Relaxed surfaces of TiTa3Si2 (P21/m)

Miller indices refer to the conventional cell with roughly a = 6.6 Å, b = 3.5 Å, c = 8.4 Å, beta = 90.3°. A slab's termination, or an adsorbate's site, needn't be the most stable one. Unless it was free, the lattice is the bulk crystal's, which may come from another functional.

A (10-1) slab (8 Si, 12 Ta and 4 Ti atoms), relaxed in r2SCAN:
24
Lattice="3.4583 0 0 0 10.7638 0 0 0 24.1794" pbc="T T F"
Si 0.865 6.592 7.394
Ti 2.594 4.718 7.782
Ta 0.865 9.6 8.241
Ta 2.594 1.108 8.312
Si 0.865 3.058 8.827
Ta 2.594 7.545 9.075
Ta 0.865 5.462 9.922
Si 2.594 9.9 10.183
Ta 0.865 0.98 10.465
Ta 2.594 3.427 10.981
Si 2.594 6.404 11.519
Ti 0.865 8.446 11.464
Ti 2.594 0.284 12.715
Si 0.865 2.325 12.661
Ta 0.865 5.303 13.198
Ta 2.594 7.75 13.714
Si 0.865 9.593 13.996
Ta 2.594 3.268 14.257
Ta 0.865 1.185 15.104
Si 2.594 5.672 15.352
Ta 0.865 7.621 15.868
Ta 2.594 9.893 15.938
Ti 0.865 4.011 16.398
Si 2.594 2.137 16.786

A (210) slab (20 Si, 30 Ta and 10 Ti atoms), relaxed in r2SCAN:
60
Lattice="8.3342 0 0 -0.0578 9.6578 0 0 0 25.7962" pbc="T T F"
Si 7.331 2.744 7.387
Si 5.13 7.619 7.427
Ta 6.728 0.236 7.904
Ti 5.718 5.059 7.876
Ta 4.779 2.335 8.016
Ta 7.644 7.176 8.019
Ta 0.45 4.709 8.186
Ta 3.614 9.582 8.161
Si 2.94 4.118 8.477
Si 1.117 8.95 8.453
Ta 1.269 1.931 8.575
Ti 2.78 6.79 8.554
Si 7.127 5.403 9.947
Si 5.281 0.53 10.01
Ta 6.866 2.758 10.081
Ti 5.57 7.567 10.093
Ta 7.811 0.038 10.403
Ta 4.641 4.863 10.406
Ta 3.589 2.343 10.493
Ta 0.51 7.16 10.511
Ta 1.363 4.419 10.861
Ti 2.69 9.252 10.861
Si 1.167 1.785 11.127
Si 2.964 6.64 11.094
Si 5.288 3.017 12.303
Si 7.135 7.871 12.281
Ti 5.602 0.407 12.544
Ta 6.897 5.245 12.527
Ta 7.772 2.513 12.823
Ta 4.676 7.331 12.844
Ta 3.6 4.804 12.952
Ta 0.504 9.621 12.974
Ti 2.732 2.07 13.252
Ta 1.379 6.89 13.269
Si 1.141 4.263 13.515
Si 2.988 9.118 13.493
Si 7.167 0.692 14.669
Si 5.312 5.494 14.702
Ti 5.586 2.882 14.935
Ta 6.914 7.715 14.935
Ta 4.746 0.134 15.303
Ta 7.766 4.974 15.285
Ta 0.523 2.438 15.393
Ta 3.635 7.272 15.391
Ti 2.707 4.567 15.703
Ta 1.411 9.377 15.715
Si 3.053 1.946 15.786
Si 1.149 6.731 15.85
Ta 7.066 0.546 17.221
Ti 5.496 5.344 17.242
Si 7.159 3.185 17.343
Si 5.336 8.017 17.319
Ta 4.663 2.552 17.635
Ta 7.826 7.425 17.61
Ta 3.555 0.142 17.78
Ta 0.632 4.958 17.777
Ta 1.607 2.241 17.893
Ti 2.559 7.075 17.92
Si 3.146 4.516 18.369
Si 0.946 9.39 18.409

A (101) slab (8 Si, 12 Ta and 4 Ti atoms), relaxed in r2SCAN:
24
Lattice="3.4583 0 0 0 10.6739 0 0 0 24.2923" pbc="T T F"
Si 0.865 1.009 7.415
Ta 2.594 2.905 7.851
Ti 0.865 8.738 8.222
Ta 2.594 6.426 8.367
Si 0.865 4.533 8.905
Ta 2.594 0.099 9.122
Ta 0.865 2.131 9.958
Si 2.594 8.411 10.126
Ta 0.865 6.607 10.513
Ti 2.594 4.18 11.025
Ta 0.865 9.815 11.509
Si 2.594 1.239 11.599
Si 0.865 5.223 12.694
Ta 2.594 7.322 12.783
Ti 0.865 2.282 13.267
Ta 2.594 10.529 13.779
Si 0.865 8.725 14.166
Ta 2.594 4.332 14.334
Ta 0.865 6.363 15.17
Si 2.594 1.929 15.387
Ta 0.865 0.036 15.925
Ti 2.594 8.398 16.071
Ta 0.865 3.557 16.442
Si 2.594 5.454 16.877

A (001) slab (8 Si, 12 Ta and 4 Ti atoms), relaxed in r2SCAN with the first 10 atoms held:
24
Lattice="3.4583 0 0 0 6.7407 0 0 0 30.2435" pbc="T T F"
Si 0.865 1.693 11.863
Ta 0.865 4.331 12.496
Ta 2.594 2.482 13.558
Si 2.594 5.119 14.191
Ti 0.865 0.335 14.46
Ta 0.865 3.708 15.784
Si 2.594 1.722 16.006
Ta 2.594 5.861 16.66
Ta 0.865 1.023 17.728
Si 0.865 5.162 18.383
Si 2.594 1.808 7.686
Ta 0.865 3.66 7.836
Ta 2.594 5.8 8.292
Ta 0.865 0.952 9.363
Si 0.865 5.121 10.052
Ta 2.594 3.121 10.294
Ti 2.594 6.476 11.567
Ta 2.594 3.174 18.627
Ti 2.594 6.582 19.898
Si 0.865 1.786 20.196
Ta 0.865 4.386 20.855
Ta 2.594 2.535 21.917
Ti 0.865 0.36 22.399
Si 2.594 5.302 22.472

A (10-2) slab (12 Si, 18 Ta and 6 Ti atoms), relaxed in r2SCAN with the first 14 atoms held:
36
Lattice="3.4583 0 0 0 15.9102 0 0 0 25.0883" pbc="T T F"
Ta 0.865 4.575 10.577
Ta 0.865 13.551 10.981
Ta 0.865 9.078 11.449
Ta 2.594 11.259 11.362
Ta 2.594 6.785 11.83
Ta 2.594 15.762 12.235
Ti 2.594 3.219 12.469
Si 0.865 5.21 13.059
Si 2.594 13.184 13.077
Si 0.865 1.411 13.265
Si 2.594 9.385 13.283
Ti 0.865 11.376 13.873
Ta 0.865 14.743 14.107
Ta 0.865 7.809 14.512
Ta 2.594 1.114 7.849
Ta 0.865 3.276 7.796
Ta 0.865 14.804 7.925
Ta 2.594 5.404 8.59
Ta 2.594 12.763 8.618
Ti 2.594 8.947 9.232
Si 0.865 10.932 9.378
Si 2.594 2.924 9.704
Si 0.865 7.073 9.712
Si 2.594 15.166 9.747
Ti 0.865 1.139 10.367
Ta 2.594 5.53 14.873
Ta 0.865 3.324 15.032
Ta 2.594 0.993 15.333
Ta 2.594 10.001 15.816
Ti 2.594 13.378 15.913
Si 2.594 7.454 16.611
Si 0.865 15.398 16.608
Si 0.865 11.657 16.671
Si 2.594 3.673 16.916
Ti 0.865 5.584 17.124
Ta 0.865 9.03 17.633

A (20-1) slab (16 Si, 24 Ta and 8 Ti atoms), relaxed in r2SCAN:
48
Lattice="3.4583 0 0 0 18.0333 0 0 0 26.523" pbc="T T F"
Si 0.865 6.879 7.438
Ta 2.594 4.832 7.52
Ta 0.865 9.358 7.724
Ta 0.865 2.646 8.06
Si 0.865 17.412 8.092
Ti 0.865 12.73 8.562
Si 2.594 10.763 8.957
Ti 2.594 15.676 9.009
Ta 2.594 0.856 9.38
Ta 2.594 7.976 9.381
Ta 0.865 5.3 9.601
Si 2.594 3.443 9.836
Ta 2.594 12.746 10.628
Si 0.865 14.632 10.615
Ta 0.865 17.182 10.814
Ta 0.865 10.218 10.945
Si 0.865 7.263 11.277
Ti 0.865 2.427 11.455
Ti 2.594 5.301 11.95
Si 2.594 0.487 12.085
Ta 2.594 15.531 12.491
Ta 2.594 8.598 12.59
Ta 0.865 13.023 12.77
Si 2.594 11.154 12.854
Si 0.865 4.307 13.669
Ta 2.594 2.437 13.753
Ta 0.865 6.863 13.933
Ta 0.865 17.962 14.032
Si 0.865 14.973 14.438
Ti 0.865 10.159 14.573
Ti 2.594 13.034 15.068
Si 2.594 8.197 15.246
Ta 2.594 5.243 15.578
Ta 2.594 16.311 15.709
Si 2.594 0.828 15.908
Ta 0.865 2.714 15.895
Si 0.865 12.017 16.687
Ta 2.594 10.16 16.922
Ta 0.865 7.484 17.142
Ta 0.865 14.604 17.143
Ti 0.865 17.818 17.514
Si 0.865 4.697 17.566
Ti 2.594 2.73 17.961
Si 2.594 16.081 18.431
Ta 2.594 12.814 18.463
Ta 2.594 6.102 18.799
Ta 0.865 10.628 19.003
Si 2.594 8.581 19.085
